Relaxed structures: P42/mnm IrO2(101) on P63/mmc Ti3Al(10-10)

1 cell of IrO2(101) on 1 of Ti3Al(10-10), with [010] along [0001]; the film is strained by +4.9% and +3.4% in the plane and −3.2% along its normal. The learned potential PET-MAD placed the film on the substrate, for up to three pairs of terminations. DFT then relaxed up to 6 Å on each side of the interface, with the rest of the substrate held and the rest of the film rigid, and the same atoms of each slab alone.

The interface (6 Al, 10 Ir, 20 O and 18 Ti atoms), relaxed in r2SCAN+rVV10:
54
Lattice="4.6238 0 0 0 5.7405 0 0 0 40.32" pbc="T T F"
Ti 3.464 1.369 7.354
Ti 3.464 4.375 7.351
Al 1.153 2.872 8.011
Ti 1.155 0.001 8.136
Al 3.465 0.002 9.745
Ti 3.466 2.871 9.652
Ti 1.155 1.414 10.509
Ti 1.153 4.33 10.51
Ti 3.468 1.405 12.207
Ti 3.468 4.335 12.207
Al 1.156 0 13.019
Ti 1.156 2.87 13.053
Ti 3.468 0 14.641
Al 3.468 2.87 14.676
Ti 1.156 1.465 15.487
Ti 1.156 4.276 15.487
Ti 3.478 1.36 17.102
Ti 3.486 4.152 17.303
Al 1.17 2.736 17.921
Ti 1.166 0.067 18.012
Al 3.42 5.633 19.571
Ti 3.49 2.595 19.782
Ti 1.071 4.214 20.044
Ti 1.399 1.214 20.907
O 0.002 2.493 21.43
O 0.883 5.251 21.661
Ir 3.824 0.621 22.104
Ir 1.67 3.494 22.244
O 2.223 1.63 22.771
O 3.16 4.606 22.883
O 0.074 0.404 24.054
O 0.679 3.282 24.095
Ir 1.511 1.555 24.747
Ir 3.87 4.447 24.748
O 2.989 2.737 25.438
O 2.391 5.608 25.435
O 0.686 1.36 26.527
O 0.065 4.229 26.532
Ir 3.843 2.517 27.218
Ir 1.532 5.389 27.218
O 2.978 0.814 27.945
O 2.396 3.684 27.943
O 0.088 2.286 28.994
O 0.662 5.156 28.994
Ir 3.871 0.588 29.73
Ir 1.503 3.46 29.731
O 2.392 1.759 30.421
O 2.983 4.629 30.421
O 0.132 0.32 31.506
O 0.614 3.192 31.505
Ir 1.668 1.464 32.193
Ir 3.705 4.336 32.193
O 2.898 2.767 32.924
O 2.466 5.633 32.924

The strained slab of P42/mnm IrO2(101) alone (10 Ir and 20 O atoms), relaxed in r2SCAN+rVV10:
30
Lattice="4.6238 0 0 0 5.7405 0 0 0 25.6" pbc="T T F"
O 0.186 2.277 7.166
O 0.61 5.147 7.165
Ir 3.995 0.713 7.863
Ir 1.425 3.583 7.863
O 2.476 1.869 8.528
O 2.944 4.739 8.529
O 0.118 0.384 9.635
O 0.679 3.254 9.635
Ir 1.584 1.583 10.306
Ir 3.837 4.453 10.306
O 2.989 2.765 11.039
O 2.432 5.636 11.039
O 0.685 1.347 12.082
O 0.112 4.217 12.082
Ir 3.866 2.527 12.8
Ir 1.555 5.398 12.8
O 3.001 0.823 13.526
O 2.419 3.694 13.525
O 0.111 2.295 14.576
O 0.685 5.165 14.576
Ir 3.894 0.598 15.312
Ir 1.526 3.47 15.313
O 2.415 1.769 16.003
O 3.006 4.638 16.003
O 0.155 0.33 17.088
O 0.637 3.201 17.087
Ir 1.691 1.474 17.775
Ir 3.728 4.345 17.775
O 2.921 2.776 18.506
O 2.489 5.642 18.506

The interface (6 Al, 10 Ir, 20 O and 18 Ti atoms), relaxed in r2SCAN+rVV10:
54
Lattice="4.6238 0 0 0 5.7405 0 0 0 40.32" pbc="T T F"
Ti 3.467 0.005 7.24
Al 3.466 2.874 7.279
Ti 1.154 1.465 8.093
Ti 1.161 4.28 8.094
Ti 3.465 1.438 9.729
Ti 3.468 4.302 9.731
Ti 1.156 0.003 10.588
Al 1.152 2.872 10.562
Al 3.468 0 12.207
Ti 3.468 2.87 12.173
Ti 1.156 1.405 13.019
Ti 1.156 4.335 13.019
Ti 3.468 1.405 14.71
Ti 3.468 4.335 14.71
Al 1.156 0 15.521
Ti 1.156 2.87 15.556
Ti 3.494 5.704 17.109
Al 3.468 2.841 17.248
Ti 1.131 1.415 17.886
Ti 1.203 4.433 18.039
Ti 3.542 0.953 19.787
Ti 3.594 3.943 19.822
Al 1.338 2.684 20.084
Ti 1.245 5.489 21.038
O 0.312 3.759 21.462
O 4.373 0.992 21.552
Ir 3.483 4.988 22.233
Ir 1.299 2.119 22.363
O 1.924 0.283 22.95
O 2.72 3.292 23.06
O 0.28 1.859 24.198
O 4.41 4.712 24.163
Ir 1.166 0.173 24.886
Ir 3.517 3.066 24.878
O 2.618 1.372 25.582
O 2.067 4.244 25.587
O 4.355 2.833 26.653
O 0.322 5.707 26.656
Ir 3.493 1.137 27.355
Ir 1.183 4.008 27.355
O 2.046 2.304 28.08
O 2.628 5.174 28.081
O 4.362 0.905 29.131
O 0.313 3.775 29.131
Ir 1.153 2.079 29.868
Ir 3.521 4.948 29.867
O 2.042 0.379 30.558
O 2.633 3.248 30.558
O 0.265 1.811 31.642
O 4.406 4.68 31.643
Ir 1.318 0.084 32.33
Ir 3.355 2.955 32.33
O 2.548 1.386 33.061
O 2.116 4.252 33.061
